Relaxed structures: Hf2ZrN

In Hf2ZrN, every Zr atom was replaced by Ti, Nb or Ta. Each began in the structure of Hf2ZrN, and the atoms and the lattice relaxed within its symmetry.

Hf2ZrN (Cmmm), relaxed in optB86b-vdW (VASP):
{"group": "Cmmm", "cell": {"a": 4.823, "b": 9.055, "c": 3.19}, "sites": [["Hf", "4i", 0, 0.1623, 0], ["N", "2d", 0, 0, 0.5], ["Zr", "2c", 0, 0.5, 0.5]]}

Hf2ZrN (Cmmm), relaxed in OFR2 (VASP):
{"group": "Cmmm", "cell": {"a": 4.83, "b": 9.021, "c": 3.179}, "sites": [["Hf", "4i", 0, 0.1622, 0], ["N", "2d", 0, 0, 0.5], ["Zr", "2c", 0, 0.5, 0.5]]}

Hf2TiN (Cmmm), unstable to distortion according to a learned potential, relaxed in r2SCAN+SOC (our DFT code):
{"group": "Cmmm", "cell": {"a": 4.575, "b": 9.15, "c": 3.126}, "sites": [["Hf", "4i", 0, 0.1597, 0], ["N", "2d", 0, 0, 0.5], ["Ti", "2c", 0, 0.5, 0.5]]}

Hf2TiN (Cmmm), unstable to distortion according to a learned potential, relaxed in OFR2 (VASP):
{"group": "Cmmm", "cell": {"a": 4.555, "b": 9.1, "c": 3.11}, "sites": [["Hf", "4i", 0, 0.1603, 0], ["N", "2d", 0, 0, 0.5], ["Ti", "2c", 0, 0.5, 0.5]]}

Hf2NbN (Cmmm), relaxed in PBEsol (our DFT code):
{"group": "Cmmm", "cell": {"a": 4.658, "b": 8.967, "c": 3.071}, "sites": [["Hf", "4i", 0, 0.1651, 0], ["N", "2d", 0, 0, 0.5], ["Nb", "2c", 0, 0.5, 0.5]]}

Hf2NbN (Cmmm), relaxed in r2SCAN+SOC (our DFT code):
{"group": "Cmmm", "cell": {"a": 4.741, "b": 8.96, "c": 3.087}, "sites": [["Hf", "4i", 0, 0.1654, 0], ["N", "2d", 0, 0, 0.5], ["Nb", "2c", 0, 0.5, 0.5]]}

Hf2NbN (Cmmm), relaxed in OFR2 (VASP):
{"group": "Cmmm", "cell": {"a": 4.706, "b": 8.922, "c": 3.07}, "sites": [["Hf", "4i", 0, 0.166, 0], ["N", "2d", 0, 0, 0.5], ["Nb", "2c", 0, 0.5, 0.5]]}

Hf2NbN (Cmmm), relaxed in HISS (our DFT code):
{"group": "Cmmm", "cell": {"a": 4.743, "b": 8.951, "c": 3.073}, "sites": [["Hf", "4i", 0, 0.1646, 0], ["N", "2d", 0, 0, 0.5], ["Nb", "2c", 0, 0.5, 0.5]]}

Hf2NbN (Cmmm), relaxed in HSE06 (our DFT code):
{"group": "Cmmm", "cell": {"a": 4.731, "b": 8.991, "c": 3.083}, "sites": [["Hf", "4i", 0, 0.1644, 0], ["N", "2d", 0, 0, 0.5], ["Nb", "2c", 0, 0.5, 0.5]]}

Hf2TaN (Cmmm), relaxed in PBEsol (our DFT code):
{"group": "Cmmm", "cell": {"a": 4.648, "b": 8.911, "c": 3.063}, "sites": [["Hf", "4i", 0, 0.1669, 0], ["N", "2d", 0, 0, 0.5], ["Ta", "2c", 0, 0.5, 0.5]]}

Hf2TaN (Cmmm), relaxed in optB86b-vdW (VASP):
{"group": "Cmmm", "cell": {"a": 4.698, "b": 8.914, "c": 3.071}, "sites": [["Hf", "4i", 0, 0.1678, 0], ["N", "2d", 0, 0, 0.5], ["Ta", "2c", 0, 0.5, 0.5]]}

Hf2TaN (Cmmm), relaxed in r2SCAN+SOC (our DFT code):
{"group": "Cmmm", "cell": {"a": 4.731, "b": 8.895, "c": 3.071}, "sites": [["Hf", "4i", 0, 0.1674, 0], ["N", "2d", 0, 0, 0.5], ["Ta", "2c", 0, 0.5, 0.5]]}

Hf2TaN (Cmmm), relaxed in OFR2 (VASP):
{"group": "Cmmm", "cell": {"a": 4.705, "b": 8.857, "c": 3.057}, "sites": [["Hf", "4i", 0, 0.168, 0], ["N", "2d", 0, 0, 0.5], ["Ta", "2c", 0, 0.5, 0.5]]}

Hf2TaN (Cmmm), relaxed in HISS (our DFT code):
{"group": "Cmmm", "cell": {"a": 4.735, "b": 8.896, "c": 3.062}, "sites": [["Hf", "4i", 0, 0.1663, 0], ["N", "2d", 0, 0, 0.5], ["Ta", "2c", 0, 0.5, 0.5]]}

Hf2TaN (Cmmm), relaxed in HSE06 (our DFT code):
{"group": "Cmmm", "cell": {"a": 4.724, "b": 8.937, "c": 3.073}, "sites": [["Hf", "4i", 0, 0.1661, 0], ["N", "2d", 0, 0, 0.5], ["Ta", "2c", 0, 0.5, 0.5]]}

Hf2TaN (Cmmm), held on the lattice of Hf2ZrN, relaxed in r2SCAN (our DFT code):
{"group": "Cmmm", "cell": {"a": 4.86, "b": 9.08, "c": 3.199}, "sites": [["Hf", "4i", 0, 0.1633, 0], ["N", "2d", 0, 0, 0.5], ["Ta", "2c", 0, 0.5, 0.5]]}

Hf2TaN (Cmmm), held on the lattice of Hf2ZrN, relaxed in PBEsol (our DFT code):
{"group": "Cmmm", "cell": {"a": 4.784, "b": 9.041, "c": 3.179}, "sites": [["Hf", "4i", 0, 0.1631, 0], ["N", "2d", 0, 0, 0.5], ["Ta", "2c", 0, 0.5, 0.5]]}

Hf2TaN (Cmmm), held on the lattice of Hf2ZrN, relaxed in r2SCAN+SOC (our DFT code):
{"group": "Cmmm", "cell": {"a": 4.86, "b": 9.07, "c": 3.197}, "sites": [["Hf", "4i", 0, 0.1632, 0], ["N", "2d", 0, 0, 0.5], ["Ta", "2c", 0, 0.5, 0.5]]}

Hf2TaN (Cmmm), held on the lattice of Hf2ZrN, relaxed in OFR2 (VASP):
{"group": "Cmmm", "cell": {"a": 4.831, "b": 9.018, "c": 3.179}, "sites": [["Hf", "4i", 0, 0.1638, 0], ["N", "2d", 0, 0, 0.5], ["Ta", "2c", 0, 0.5, 0.5]]}

Hf2TaN (Cmmm), held on the lattice of Hf2ZrN, relaxed in HISS (our DFT code):
{"group": "Cmmm", "cell": {"a": 4.867, "b": 9.092, "c": 3.193}, "sites": [["Hf", "4i", 0, 0.162, 0], ["N", "2d", 0, 0, 0.5], ["Ta", "2c", 0, 0.5, 0.5]]}

Hf2TaN (Cmmm), held on the lattice of Hf2ZrN, relaxed in HSE06 (our DFT code):
{"group": "Cmmm", "cell": {"a": 4.855, "b": 9.116, "c": 3.202}, "sites": [["Hf", "4i", 0, 0.1619, 0], ["N", "2d", 0, 0, 0.5], ["Ta", "2c", 0, 0.5, 0.5]]}
